Relaxed surfaces of Ag4TeO5 (C2/c)

Miller indices refer to the conventional cell with roughly a = 16.0 Å, b = 6.3 Å, c = 11.3 Å, beta = 105.1°. A slab's termination, or an adsorbate's site, needn't be the most stable one. Unless it was free, the lattice is the bulk crystal's, which may come from another functional.

A (51-3) slab (128 Ag, 160 O and 32 Te atoms), relaxed in r2SCAN+rVV10 with the first 116 atoms held:
320
Lattice="12.327 0 0 0.6694 17.4406 0 0 0 34.3869" pbc="T T F"
O 8.222 0.394 13.533
Ag 0.609 4.629 13.539
Te 7.104 6.343 13.525
O 5.884 7.8 13.504
Te 1.029 8.091 13.503
Ag 10.524 6.109 13.641
Ag 10.613 13.046 13.588
O 8.596 7.541 13.71
Ag 10.15 2.447 13.922
O 8.409 4.8 13.86
Ag 10.795 16.742 13.88
Ag 10.289 9.562 13.95
O 8.986 11.669 14.135
O 2.736 8.339 14.3
O 12.623 9.545 14.525
O 2.963 14.858 14.468
O 12.872 16.255 14.503
O 2.823 4.121 14.668
O 0.308 6.824 14.739
O 2.835 1.4 14.883
O 3.256 12.131 14.905
O 0.837 13.528 14.94
O 0.395 2.606 15.108
O 7.141 16.716 15.273
Ag 5.169 1.383 15.458
O 7.049 6.145 15.548
Ag 5.308 8.498 15.486
Ag 5.333 11.643 15.528
O 6.862 3.404 15.698
Ag 4.934 4.836 15.767
Ag 5.515 15.34 15.82
Ag 7.952 1.201 15.947
Te 2.102 2.854 15.905
O 9.574 3.145 15.904
Te 8.354 4.602 15.883
Ag 2.522 6.316 15.869
Ag 8.512 8.209 15.949
O 7.236 10.551 15.875
Ag 2.683 16.929 15.949
O 9.787 5.866 16.023
Ag 2.174 10.101 16.028
Te 8.669 11.815 16.015
O 7.45 13.273 15.993
Te 2.594 13.563 15.992
Ag 9.072 15.216 15.951
Ag 11.509 1.078 16.077
Ag 12.09 11.582 16.13
O 10.161 13.014 16.199
O 9.975 10.273 16.349
Ag 11.691 4.774 16.37
Ag 11.716 7.919 16.411
Ag 11.855 15.034 16.44
O 10.552 17.142 16.625
O 4.302 13.811 16.789
O 3.859 2.89 16.958
O 1.441 4.287 16.992
O 1.861 15.018 17.014
O 4.389 9.593 17.158
O 1.874 12.297 17.229
O 4.152 0.163 17.395
O 1.733 1.56 17.429
O 4.401 6.872 17.372
O 1.96 8.079 17.597
O 8.038 4.748 17.762
Ag 6.734 6.856 17.947
O 8.614 11.617 18.038
Ag 6.874 13.971 17.976
Ag 6.898 17.116 18.017
O 8.428 8.876 18.188
Ag 6.411 3.372 18.309
Ag 6.499 10.308 18.257
Ag 9.968 3.248 18.44
Ag 3.579 4.961 18.438
Ag 9.517 6.674 18.436
Te 3.668 8.327 18.395
O 11.139 8.617 18.394
Te 9.92 10.075 18.372
Ag 4.088 11.789 18.358
Ag 10.077 13.681 18.438
O 8.802 16.024 18.364
O 8.346 1.305 18.483
Te 3.491 1.595 18.482
O 11.353 11.339 18.512
Ag 3.74 15.574 18.518
Te 10.235 17.288 18.504
Ag 0.747 6.55 18.567
Ag 1.328 17.054 18.62
O 11.057 1.046 18.689
O 11.54 15.745 18.839
Ag 0.424 3.066 18.929
Ag 0.93 10.247 18.859
Ag 0.954 13.392 18.901
O 11.448 5.174 19.114
O 5.198 1.843 19.279
O 5.425 8.362 19.447
O 2.757 3.049 19.504
O 3.006 9.759 19.482
O 5.954 15.066 19.647
O 2.77 0.329 19.718
O 5.717 5.635 19.884
O 3.299 7.032 19.919
O 5.966 12.345 19.862
O 3.526 13.551 20.087
O 9.603 10.221 20.252
Ag 8.3 12.328 20.437
Ag 7.77 2.002 20.465
Ag 7.794 5.148 20.507
O 10.18 17.09 20.527
O 9.993 14.349 20.677
Ag 8.065 15.781 20.746
Ag 7.977 8.844 20.799
Ag 5.653 17.261 20.848
O 9.698 4.055 20.854
Te 5.233 13.799 20.884
O 12.705 14.09 20.883
Te 11.485 15.547 20.862
O 11.602 2.735 7.442
O 3.243 4.804 7.521
O 9.032 3.727 7.74
Ag 1.225 5.301 7.684
O 11.432 5.502 7.653
O 10.192 16.537 7.667
Ag 10.796 0.763 7.846
Ag 1.279 2.08 7.847
O 3.721 7.47 7.896
O 11.25 13.062 7.902
O 12.601 15.265 7.904
O 2.883 0.666 8.1
Ag 1.796 16.771 8.1
Ag 1.231 13.325 8.218
O 6.249 6.787 8.274
Ag 4.992 9.204 8.275
Te 4.48 12.961 8.31
O 8.892 14.398 8.293
Te 10.745 14.856 8.271
Ag 4.072 2.522 8.391
Te 4.58 5.835 8.358
O 2.805 11.827 8.361
O 3.184 14.405 8.436
Ag 4.776 16.332 8.418
Te 10.697 3.99 8.553
O 5.572 4.218 8.594
Ag 7.778 12.634 8.597
Ag 7.827 16.328 8.621
Ag 7.671 2.35 8.661
O 5.835 14.42 8.703
Ag 10.748 7.331 8.777
Ag 2.269 9.727 8.759
Ag 7.944 5.591 8.871
O 6.22 11.053 8.867
Ag 10.315 11.37 8.939
O 6.151 0.807 9.105
O 0.51 8.357 9.616
O 12.37 3.97 9.78
O 9.898 5.228 9.832
O 10.291 2.505 9.934
Ag 6.975 8.075 9.888
O 12.665 11.037 9.925
O 10.361 9.251 9.997
O 0.322 1.15 10.078
Ag 2.154 7.09 10.059
O 10.908 14.998 10.13
O 4.022 5.875 10.191
O 4.606 12.648 10.264
Ag 2.69 15.125 10.419
Ag 2.416 0.778 10.629
O 4.402 9.955 10.613
Ag 12.248 16.693 10.635
Ag 2.554 4.181 10.665
Te 5.906 11.127 10.803
O 4.971 17.08 10.8
Te 12.051 9.538 10.908
Ag 2.53 11.555 10.934
Ag 12.003 12.977 10.94
Ag 5.957 14.787 10.923
Te 5.736 0.887 10.978
O 4.522 2.361 11.002
Ag 6.027 4.345 10.97
O 7.292 12.476 11.016
Ag 9.107 0.593 11.133
Te 11.893 2.571 11.128
Ag 11.907 5.952 11.089
O 7.179 9.758 11.218
O 7.216 2.064 11.277
Ag 9.293 7.582 11.309
Ag 9.076 14.293 11.306
O 7.657 16.744 11.354
Ag 8.762 3.952 11.491
Ag 4.621 7.92 11.486
Ag 9.161 11.38 11.489
O 7.436 6.205 11.659
O 1.269 2.86 11.96
O 1.411 9.446 12.016
O 11.177 10.734 12.135
O 11.063 3.922 12.224
O 1.916 16.101 12.177
O 11.133 1.238 12.288
O 11.677 8.031 12.268
O 1.709 6.639 12.437
O 1.894 13.39 12.366
O 5.415 11.441 12.646
O 11.8 14.595 12.683
Ag 4.224 13.432 12.886
O 5.545 0.655 13.007
Ag 3.783 2.882 13.021
Ag 3.675 5.931 13.106
O 5.974 15.378 13.158
Ag 4.073 16.821 13.168
Ag 0.983 0.803 13.42
O 5.665 5.067 13.398
Ag 3.886 10.008 13.378
Te 1.197 14.834 13.418
O 8.672 15.07 13.443
Te 7.491 16.553 13.384
Ag 6.931 2.72 13.493
Ag 1.039 11.493 13.481
Ag 6.992 13.164 13.494
Ag 7.34 9.813 13.572
Ag 11.25 12.077 20.815
Ag 10.989 1.73 20.894
O 9.918 6.82 20.944
Ag 11.597 8.726 20.892
Ag 5.223 10.397 20.906
Ag 4.61 3.646 20.966
Te 11.098 5.337 21.003
Te 5.065 7.056 20.969
Ag 2.376 11.882 21.009
O 12.924 16.823 20.989
Ag 2.189 5.069 21.219
O 0.288 6.512 21.229
Ag 2.587 15.959 21.281
Ag 1.81 1.568 21.366
O 12.375 3.794 21.379
Ag 2.038 8.458 21.501
O 6.79 7.294 21.704
O 0.847 10.449 21.741
O 4.553 15.251 21.95
O 4.368 8.5 22.021
O 6.787 3.212 22.099
O 6.912 13.859 22.119
O 6.856 0.527 22.163
O 4.346 5.789 22.21
O 7.412 11.156 22.252
O 4.324 1.589 22.427
O 4.851 12.444 22.371
O 11.153 15.685 22.728
Ag 9.158 0.497 22.896
Ag 9.428 10.51 22.898
Ag 1.641 13.97 22.901
O 10.932 5.146 23.033
O 10.704 2.386 23.11
Ag 9.513 7.597 23.081
Ag 9.297 14.308 23.078
O 11.411 12.132 23.169
Te 6.027 1.879 23.259
Ag 8.813 3.856 23.254
Ag 6.682 15.938 23.298
Ag 11.893 0.104 23.417
O 1.071 2.089 23.385
Te 12.184 3.562 23.409
Ag 6.586 8.913 23.446
O 11.297 9.414 23.371
Ag 0.305 7.103 23.464
Ag 3.732 10.335 23.453
Te 6.539 12.352 23.479
O 1.291 4.81 23.587
Te 12.683 10.763 23.584
Ag 3.039 0.269 23.722
Ag 3.177 3.671 23.758
Ag 6.341 5.197 23.752
O 1.86 11.935 23.774
Ag 3.572 6.765 23.968
O 1.656 9.242 24.123
O 2.24 16.015 24.196
O 5.27 3.299 24.308
O 7.682 6.892 24.257
Ag 4.108 14.8 24.328
O 8.228 12.639 24.389
O 7.629 1.944 24.453
O 5.924 10.853 24.462
Ag 11.614 13.815 24.499
O 5.55 0.48 24.607
O 8.691 16.662 24.554
O 5.752 13.533 24.771
O 11.769 3.642 25.282
Ag 8.275 10.52 25.448
O 12.369 10.837 25.52
Ag 10.645 16.299 25.516
Ag 3.993 12.163 25.628
Ag 7.841 14.559 25.61
Ag 10.249 2.099 25.726
O 0.427 7.47 25.684
O 0.021 0.231 25.793
Te 7.223 0.459 25.834
Ag 10.763 5.562 25.766
Ag 10.811 9.256 25.79
Ag 1.521 1.927 25.996
Ag 1.487 5.558 25.969
O 3.078 7.485 25.951
O 3.458 10.063 26.026
Te 1.682 16.055 26.029
Te 7.845 7.034 26.116
O 9.697 7.492 26.093
Te 1.782 8.929 26.077
Ag 1.27 12.686 26.112
O 12.341 15.103 26.113
Ag 5.031 8.565 26.169
O 2.71 3.783 26.287
Ag 4.466 5.119 26.287
Ag 4.314 2.369 26.54
Ag 7.124 3.686 26.54
O 5.988 6.625 26.483
O 7.339 8.828 26.485
O 2.541 14.42 26.491
O 8.887 0.722 26.647
O 8.397 5.353 26.72
O 7.157 16.388 26.733
Ag 5.037 16.589 26.703
O 6.318 1.714 26.945
O 3.019 17.086 26.866

A (11-2) slab (48 Ag, 60 O and 12 Te atoms), relaxed in r2SCAN+rVV10 with the first 48 atoms held:
120
Lattice="8.5465 0 0 1.2925 15.0824 0 0 0 27.9696" pbc="T T F"
Ag 1.196 0.172 11.111
O 3.385 13.271 11.426
O 2.352 2.822 11.575
Te 3.444 4.533 11.847
Ag 4.215 1.163 11.942
O 4.212 6.262 12.035
Ag 5.523 8.772 12.201
O 6.021 13.814 12.191
Ag 1.294 12.104 12.264
Ag 6.602 5.385 12.38
O 4.92 3.487 12.465
O 8.805 14.385 12.634
O 8.487 3.676 12.655
Ag 8.615 9.631 12.897
O 4.744 11.424 12.868
Ag 7.156 1.952 13.093
Te 4.277 13.266 13.116
O 7.596 7.48 13.229
O 2.611 0.055 13.348
Ag 0.886 6.048 13.428
O 7.708 12.041 13.508
O 2.723 4.616 13.628
Te 7.334 13.913 13.74
Ag 3.163 10.145 13.764
O 5.575 0.672 13.989
Ag 1.704 2.465 13.959
O 1.832 8.42 14.201
O 2.806 12.794 14.222
O 5.399 8.609 14.391
Ag 3.717 6.711 14.477
Ag 1.771 15.075 14.592
Ag 4.796 3.324 14.656
O 5.591 13.364 14.665
O 6.107 5.835 14.822
Ag 6.104 10.934 14.914
Te 6.875 7.563 15.009
Ag 7.484 4.204 15.263
O 7.967 9.275 15.282
O 8.227 13.908 15.43
Ag 3.384 0.523 15.504
O 8.381 2.22 15.578
O 8.64 6.854 15.727
Ag 9.123 11.924 15.746
Te 1.186 8.565 15.999
O 1.954 10.294 16.187
O 2.47 2.764 16.343
Ag 4.344 9.417 16.532
O 5.255 3.335 16.786
Ag 0.826 7.766 7.266
O 5.505 9.044 7.394
O 8.37 9.805 8.009
O 2.884 14.653 8.235
Ag 3.608 8.596 8.265
Ag 8.455 5.465 8.379
Ag 1.379 1.606 8.529
O 7.284 7.307 8.591
O 2.479 10.768 8.571
Ag 2.666 5.933 8.891
Te 6.655 9.161 8.853
Ag 4.798 14.881 8.901
O 5.481 0.352 9.034
O 1.175 3.691 8.996
Ag 6.952 13.104 9.131
Ag 1.625 13.318 9.124
O 1.755 8.239 9.326
O 6.185 10.983 9.303
Ag 4.813 2.352 9.556
Te 1.068 10.095 9.594
Ag 5.488 6.161 9.67
Ag 4.135 11.83 9.81
O 4.101 4.383 10.012
O 8.906 11.847 9.982
O 5.373 8.484 10.106
O 7.605 4.664 10.369
O 7.993 9.268 10.454
O 8.434 1.835 10.599
Ag 6.696 0.084 10.739
Te 0.546 3.587 10.854
Ag 8.536 7.028 10.856
O 1.698 5.276 11.13
O 1.915 10.004 11.314
Ag 6.747 11.353 11.501
Ag 2.864 7.996 11.601
Ag 1.957 5.241 16.194
Ag 3.364 12.425 16.343
Ag 6.257 1.049 16.454
O 2.704 7.592 16.59
O 6.28 7.62 16.844
O 1.358 0.392 16.892
Ag 5.996 13.144 16.922
Ag 4.976 5.831 17.2
Te 0.786 2.222 17.301
Ag 9.618 14.139 17.461
O 8.766 4.054 17.557
O 4.238 1.055 17.657
O 9.038 8.502 17.832
Te 3.773 2.922 17.948
O 3.314 4.759 18.029
Ag 7.946 6.201 17.967
O 5.555 10.892 18.004
Ag 7.446 9.904 18.129
O 7.87 13.107 18.159
O 7.975 1.559 18.449
O 3.344 12.23 18.509
Ag 4.022 14.611 18.547
Ag 1.252 11.377 18.575
Ag 6.833 3.705 18.665
O 2.091 2.311 18.806
Ag 5.252 8.072 18.794
Ag 2.32 8.839 18.928
O 4.844 3.058 19.51
O 5.615 13.313 19.508
Te 4.677 11.383 19.65
O 4.057 9.47 19.861
Te 7.519 13.014 20.026
Ag 9.835 15.051 20.017
Ag 5.416 1.142 20.113
O 6.951 11.288 20.432
O 9.361 12.8 20.37
O 7.489 14.563 21.061

A (31-1) slab (48 Ag, 60 O and 12 Te atoms), relaxed in r2SCAN+rVV10 with the first 48 atoms held:
120
Lattice="12.2571 0 0 5.6246 10.969 0 0 0 26.2222" pbc="T T F"
Ag 8.268 6.025 10.826
O 10.549 6.967 10.931
O 7.238 10.092 10.942
O 10.011 10.218 10.851
Ag 12.075 8.807 11.181
O 5.92 1.54 11.299
O 2.609 4.665 11.31
O 3.147 1.414 11.39
Ag 4.89 5.607 11.416
Ag 8.051 0.144 11.547
Ag 9.735 3.278 11.713
O 12.173 4.896 11.824
Ag 8.749 8.488 12.136
Te 13.843 6.014 12.221
O 6.633 7.201 12.34
O 15.359 7.155 12.32
Te 4.694 0.559 12.396
Ag 6.675 3.293 12.438
O 15.953 10.388 12.487
Ag 5.297 8.92 12.658
O 11.639 1.794 12.807
O 11.754 10.436 13.03
Ag 1.405 0.663 13.111
O 7.951 4.972 13.137
Ag 10.346 6.147 13.111
O 12.741 7.322 13.085
O 8.938 1.859 13.193
O 9.053 10.5 13.415
Ag 3.138 3.375 13.564
O 4.739 1.906 13.736
Te 10.374 0.767 13.826
Ag 14.017 9.002 13.784
O 5.333 5.139 13.902
O 14.059 5.093 13.882
Te 6.849 6.28 14.001
Ag 11.943 3.806 14.087
O 8.519 7.399 14.398
Ag 10.957 9.017 14.51
Ag 7.017 1.181 14.676
Ag 3.545 6.688 14.807
O 17.545 10.881 14.832
O 5.826 7.629 14.912
O 14.772 10.754 14.923
Ag 8.617 3.488 15.041
O 1.197 2.203 15.28
O 10.143 5.328 15.291
O 10.681 2.076 15.371
Ag 12.424 6.269 15.396
O 14.718 9.279 7.172
O 7.872 0.848 7.394
O 10.86 0.36 7.632
O 6.855 3.613 7.558
O 7.613 6.236 7.798
Ag 9.058 4.193 7.882
O 4.336 4.652 7.944
Ag 16.271 8.099 7.902
Ag 6.09 10.262 7.905
Ag 13.096 7.984 8.002
Ag 5.928 1.129 8.146
Te 6.129 5.195 8.263
Te 14.774 10.875 8.293
Ag 2.356 3.172 8.416
O 11.353 6.699 8.379
O 8.27 9.783 8.451
Ag 9.246 7.744 8.735
O 3.943 1.284 8.772
Ag 11.291 2.465 8.776
O 5.273 6.856 9.005
O 12.616 4.29 9.084
Ag 15.066 5.85 9.125
O 1.342 1.227 9.315
O 9.493 1.206 9.712
O 14.004 9.766 9.66
Te 2.842 0.127 9.808
Ag 7.695 2.601 9.783
O 10.049 4.523 9.916
Te 11.596 5.662 9.942
Ag 6.435 8.369 9.926
O 6.493 4.669 10.055
Ag 4.462 3.15 10.227
O 13.294 6.72 10.39
Ag 11.692 0.271 10.647
Ag 15.653 8.556 10.606
Ag 13.276 2.811 11.136
Ag 7.416 9.483 15.086
Ag 3.376 1.054 15.575
Ag 5.039 3.739 15.616
O 7.398 5.574 15.832
Ag 16.23 9.144 15.996
O 14.199 7.625 16.168
Ag 14.257 3.926 16.296
Te 9.096 6.632 16.28
O 10.643 7.771 16.306
Te 12.225 1.198 16.414
Ag 12.997 9.693 16.439
O 5.574 0.12 16.51
O 6.688 2.528 16.562
O 1.469 0.098 16.907
Ag 5.626 6.445 17.097
O 8.076 8.004 17.138
O 3.162 5.439 17.218
O 11.124 0.041 17.45
Ag 9.401 9.829 17.446
Ag 11.446 4.55 17.488
O 12.422 2.512 17.771
O 9.339 5.595 17.843
Ag 6.079 9.122 17.806
Te 5.918 1.419 17.929
Te 14.563 7.1 17.959
Ag 9.139 0.197 18.076
Ag 7.596 4.31 18.22
Ag 2.345 2.033 18.317
Ag 4.421 4.195 18.32
O 4.099 7.642 18.278
Ag 11.634 8.102 18.341
O 13.079 6.058 18.424
O 4.207 0.965 18.591
O 13.837 8.681 18.664
O 7.196 0.477 18.828
O 5.974 3.016 19.05

A (101) slab (48 Ag, 60 O and 12 Te atoms), relaxed in r2SCAN+rVV10 with the first 48 atoms held:
120
Lattice="6.2126 0 0 0 21.7459 0 0 0 26.1891" pbc="T T F"
Ag 5.397 7.69 10.668
Ag 3.922 18.563 10.668
O 0.089 5.249 11.162
O 3.017 16.122 11.162
Ag 1.553 3.453 11.476
Ag 2.604 8.89 11.476
Ag 1.553 14.326 11.476
Ag 0.502 19.763 11.476
O 3.017 1.658 11.791
O 0.089 12.531 11.791
O 3.994 6.513 11.887
O 5.325 17.386 11.887
O 5.419 2.888 12.331
Te 4.796 4.823 12.279
Ag 5.397 10.089 12.284
O 3.9 13.761 12.331
Te 4.523 15.696 12.279
Ag 3.922 20.962 12.284
Ag 1.655 6.251 12.787
Ag 1.451 17.123 12.787
Ag 0.714 0.943 12.884
Ag 2.392 11.816 12.884
O 0.448 8.5 13.075
O 2.658 19.373 13.075
O 3.265 4.335 13.323
O 6.054 15.208 13.323
O 2.947 9.478 13.591
O 0.159 20.351 13.591
O 5.764 5.313 13.839
O 3.555 16.186 13.839
Ag 3.821 1.996 14.03
Ag 5.498 12.869 14.03
Ag 4.557 7.562 14.127
Ag 4.762 18.435 14.127
O 2.312 0.052 14.583
Ag 0.815 3.724 14.63
Te 1.416 8.99 14.635
O 0.794 10.925 14.583
Ag 2.291 14.597 14.63
Te 1.69 19.863 14.635
O 2.218 7.3 15.027
O 0.888 18.173 15.027
O 6.123 1.282 15.123
O 3.196 12.155 15.123
Ag 3.609 4.923 15.438
Ag 4.659 10.36 15.438
Ag 5.71 15.796 15.438
Ag 4.659 21.233 15.438
O 0.036 8.805 7.115
O 3.07 19.678 7.115
Ag 5.174 7.019 7.299
Ag 4.145 17.892 7.299
O 2.462 9.968 7.409
O 0.644 20.841 7.409
O 4.121 5.296 7.54
O 5.198 16.169 7.54
Ag 3.743 3.283 7.883
Ag 5.576 14.156 7.883
O 1.285 6.687 8.194
O 1.821 17.56 8.194
Ag 0.295 1.019 8.253
Te 1.524 8.585 8.277
Ag 2.811 11.892 8.253
Te 1.582 19.458 8.277
Ag 4.667 9.876 8.65
Ag 4.652 20.749 8.65
Ag 6.012 4.91 8.904
Ag 3.307 15.783 8.904
O 3.587 1.514 9.101
O 5.732 12.387 9.101
Ag 2.848 5.691 9.39
O 3.049 8.248 9.413
Ag 0.259 16.564 9.39
O 0.057 19.121 9.413
O 6.088 2.608 9.624
O 3.231 13.481 9.624
O 0.519 9.198 9.762
O 2.587 20.071 9.762
Ag 1.743 0.348 10.433
Ag 1.363 11.221 10.433
O 3.887 4.006 10.643
O 5.432 14.879 10.643
Te 4.544 2.066 10.658
Te 4.775 12.939 10.658
O 5.347 0.395 11.092
O 3.972 11.268 11.092
O 6.103 8.518 15.671
O 3.216 19.391 15.671
O 2.268 2.468 15.792
O 0.839 13.341 15.792
Te 1.437 0.816 16.291
Ag 0.592 6.261 16.317
O 2.338 9.772 16.282
Te 1.67 11.689 16.291
Ag 2.514 17.134 16.317
O 0.768 20.645 16.282
Ag 5.029 2.856 16.387
Ag 4.29 13.729 16.387
Ag 3.557 7.693 16.886
Ag 5.762 18.566 16.886
O 2.895 0.174 17.344
O 0.211 11.047 17.344
O 3.181 5.471 17.54
O 6.138 16.344 17.54
O 6.112 4.634 17.618
O 3.207 15.507 17.618
O 0.589 1.487 17.848
O 2.517 12.36 17.848
Ag 1.877 3.595 18.027
Ag 5.961 9.01 17.988
Ag 1.23 14.468 18.027
Ag 3.358 19.883 17.988
Ag 4.726 0.916 18.193
Ag 4.593 11.789 18.193
O 5.107 7.068 18.302
O 4.212 17.941 18.302
O 3.98 3.241 18.5
O 5.339 14.114 18.5
Te 4.66 5.138 18.756
Te 4.659 16.011 18.756

A (101) slab (48 Ag, 60 O and 12 Te atoms), relaxed in r2SCAN+rVV10 with the first 48 atoms held:
120
Lattice="6.2126 0 0 0 21.7459 0 0 0 26.1891" pbc="T T F"
Ag 5.397 7.69 10.668
Ag 3.922 18.563 10.668
O 0.089 5.249 11.162
O 3.017 16.122 11.162
Ag 1.553 3.453 11.476
Ag 2.604 8.89 11.476
Ag 1.553 14.326 11.476
Ag 0.502 19.763 11.476
O 3.017 1.658 11.791
O 0.089 12.531 11.791
O 3.994 6.513 11.887
O 5.325 17.386 11.887
O 5.419 2.888 12.331
Te 4.796 4.823 12.279
Ag 5.397 10.089 12.284
O 3.9 13.761 12.331
Te 4.523 15.696 12.279
Ag 3.922 20.962 12.284
Ag 1.655 6.251 12.787
Ag 1.451 17.123 12.787
Ag 0.714 0.943 12.884
Ag 2.392 11.816 12.884
O 0.448 8.5 13.075
O 2.658 19.373 13.075
O 3.265 4.335 13.323
O 6.054 15.208 13.323
O 2.947 9.478 13.591
O 0.159 20.351 13.591
O 5.764 5.313 13.839
O 3.555 16.186 13.839
Ag 3.821 1.996 14.03
Ag 5.498 12.869 14.03
Ag 4.557 7.562 14.127
Ag 4.762 18.435 14.127
O 2.312 0.052 14.583
Ag 0.815 3.724 14.63
Te 1.416 8.99 14.635
O 0.794 10.925 14.583
Ag 2.291 14.597 14.63
Te 1.69 19.863 14.635
O 2.218 7.3 15.027
O 0.888 18.173 15.027
O 6.123 1.282 15.123
O 3.196 12.155 15.123
Ag 3.609 4.923 15.438
Ag 4.659 10.36 15.438
Ag 5.71 15.796 15.438
Ag 4.659 21.233 15.438
Ag 5.589 6.915 6.795
Ag 3.73 17.788 6.795
O 6.066 8.99 7.082
O 3.253 19.863 7.082
O 4.558 5.117 7.262
O 2.331 10.215 7.337
O 4.761 15.99 7.262
O 0.775 21.088 7.337
O 1.595 7.031 7.536
O 1.511 17.904 7.536
Ag 3.862 3.22 7.822
Ag 5.457 14.093 7.822
Te 1.415 8.808 8.136
Te 1.691 19.681 8.136
Ag 0.395 1.184 8.276
Ag 2.712 12.057 8.276
Ag 3.517 6.484 8.518
Ag 5.802 17.357 8.518
Ag 4.617 10.097 8.644
Ag 4.701 20.97 8.644
O 3.583 1.528 9.11
Ag 5.8 5.074 9.066
O 5.736 12.401 9.11
Ag 3.519 15.947 9.066
O 2.924 8.405 9.343
O 0.183 19.278 9.343
O 6.086 2.674 9.659
O 0.426 9.216 9.708
O 3.233 13.547 9.659
O 2.68 20.089 9.708
Ag 1.752 0.324 10.455
Ag 1.355 11.197 10.455
Te 4.536 2.095 10.668
O 3.876 3.989 10.653
Te 4.783 12.968 10.668
O 5.443 14.862 10.653
O 5.345 0.411 11.083
O 3.973 11.284 11.083
O 6.098 8.52 15.666
O 3.221 19.393 15.666
O 2.265 2.469 15.795
O 0.841 13.342 15.795
Te 1.435 0.819 16.293
Ag 0.643 6.254 16.325
O 2.336 9.769 16.282
Te 1.672 11.692 16.293
Ag 2.464 17.127 16.325
O 0.77 20.642 16.282
Ag 5.024 2.849 16.392
Ag 4.295 13.722 16.392
Ag 3.584 7.749 16.911
Ag 5.735 18.622 16.911
O 2.896 0.175 17.339
O 0.21 11.048 17.339
O 3.211 5.518 17.526
O 6.107 16.391 17.526
O 6.118 4.632 17.601
O 3.201 15.505 17.601
O 0.585 1.477 17.848
O 2.521 12.35 17.848
Ag 1.885 3.621 18.02
Ag 6.004 9.01 17.988
Ag 1.221 14.493 18.02
Ag 3.315 19.883 17.988
Ag 4.726 0.904 18.199
Ag 4.593 11.777 18.199
O 5.16 7.076 18.304
O 4.159 17.949 18.304
O 3.982 3.267 18.489
O 5.337 14.14 18.489
Te 4.677 5.153 18.745
Te 4.642 16.026 18.745

A (201) slab (32 Ag, 40 O and 8 Te atoms), relaxed in r2SCAN+rVV10 with the first 31 atoms held:
80
Lattice="6.2126 0 0 -3.1063 15.3592 0 0 0 25.5008" pbc="T T F"
Ag -0.714 4.892 10.558
Ag 1.451 0.461 10.662
Te 1.416 8.796 10.974
O 2.218 10.53 11.031
Ag -2.604 12.932 11.248
Te 4.523 1.709 11.521
O 2.218 15.335 11.464
Ag -1.655 10.044 11.834
Ag 2.392 5.613 11.937
O 2.947 8.055 11.857
O 3.9 3.593 11.97
Ag 0.815 13.883 12.338
O 3.017 1.01 12.491
Ag 1.553 2.825 12.65
O 0.448 8.867 12.608
O -0.448 12.143 12.692
O 0.089 4.641 12.809
Ag -0.815 7.128 12.962
O 5.419 2.058 13.33
Ag 0.714 0.038 13.362
O 3.265 12.955 13.443
Ag 1.655 10.966 13.466
Te 4.796 3.941 13.778
O 3.994 5.676 13.836
Ag 2.604 8.078 14.052
O 3.994 10.48 14.269
Te -1.416 12.214 14.326
Ag 1.655 5.19 14.638
Ag 3.821 0.759 14.742
O 3.265 3.201 14.661
Ag -0.815 9.028 15.142
O -0.221 14.155 7.05
O -1.335 11.64 7.34
O -2.792 14.713 7.461
O 0.083 7.503 7.676
Ag -0.305 9.668 7.737
Ag 4.651 6.097 8.017
Ag 1.448 13.253 7.962
Te -1.648 13.341 8.053
Ag 3.265 0.483 8.337
Te 1.601 6.599 8.537
O 0.595 4.961 8.628
Ag 3.32 10.324 8.587
Ag -0.191 1.07 8.663
O 3.098 12.567 9.07
O 2.352 8.508 9.207
O 3.097 5.693 9.57
Ag 1.956 3.514 9.691
O -0.795 13.688 9.716
O 3.435 1.843 9.923
O -0.126 9.538 10.085
Ag 4.585 7.666 10.226
Ag 0.542 11.895 10.264
O 0.809 6.954 10.421
O -0.209 2.388 10.497
O -0.733 14.034 14.828
O 0.117 11.462 15.229
Ag 1.598 13.436 15.168
O -0.425 4.154 15.375
O 0.748 7.518 15.435
O 3.11 15.16 15.549
O -2.354 12.535 16.124
Ag 2.427 10.717 16.328
Ag 4.349 5.719 16.437
Te -1.696 14.427 16.62
O 2.393 0.718 16.699
Ag 4.019 2.771 16.793
O 2.897 8.511 16.771
Te 1.301 7.552 17.218
O 2.288 5.924 17.361
Ag 0.76 1.805 17.578
Ag -0.123 11.291 17.558
O -0.367 13.504 17.631
Ag 0.671 4.511 17.784
Ag -1.512 8.702 17.836
Ag 1.465 14.525 17.796
O -0.186 6.612 17.956
O 0.612 9.182 17.979
O -2.706 14.886 18.168
O 5.555 3.054 18.263
